Relaxed structures: F-43m AlAs(110) on I-42d CuAlSe2(110)

2 cells of AlAs(110) on 1 of CuAlSe2(110), with [1-12] along [1-11]; the film is strained by −1.6% and −2.8% in the plane and +1.6% along its normal. The learned potential PET-MAD placed the film on the substrate, for up to three pairs of terminations. DFT then relaxed up to 6 Å on each side of the interface, with the rest of the substrate held and the rest of the film rigid, and the same atoms of each slab alone.

The strained slab of F-43m AlAs(110) alone (18 Al and 18 As atoms), relaxed in r2SCAN+rVV10:
36
Lattice="6.7721 0 0 -2.1821 6.4109 0 0 0 30.24" pbc="T T F"
As 3.333 2.43 6.733
As -1.143 5.635 6.734
Al 3.137 0.146 7.427
Al 5.432 3.35 7.427
Al 2.409 3.091 8.915
Al -2.068 6.297 8.915
As 0.11 2.313 9.044
As 2.404 5.519 9.043
As 3.467 2.334 11.022
As -1.01 5.539 11.022
Al -1.005 3.112 11.074
Al 1.29 6.317 11.074
As 0.105 2.317 13.084
Al 2.393 3.101 13.084
As 2.4 5.522 13.084
Al -2.084 6.307 13.084
As 3.491 2.317 15.119
Al -0.993 3.101 15.119
As -0.986 5.522 15.119
Al 1.302 6.307 15.119
As 0.105 2.317 17.154
Al 2.393 3.101 17.154
As 2.4 5.522 17.154
Al -2.084 6.307 17.154
As 3.467 2.336 19.211
Al -1.008 3.115 19.159
As -1.01 5.541 19.211
Al 1.287 6.32 19.159
As 0.109 2.317 21.183
As 2.404 5.523 21.183
Al 2.407 3.096 21.321
Al -2.07 6.302 21.321
Al 3.124 0.159 22.786
Al 5.419 3.364 22.786
As 3.332 2.434 23.496
As -1.145 5.639 23.496
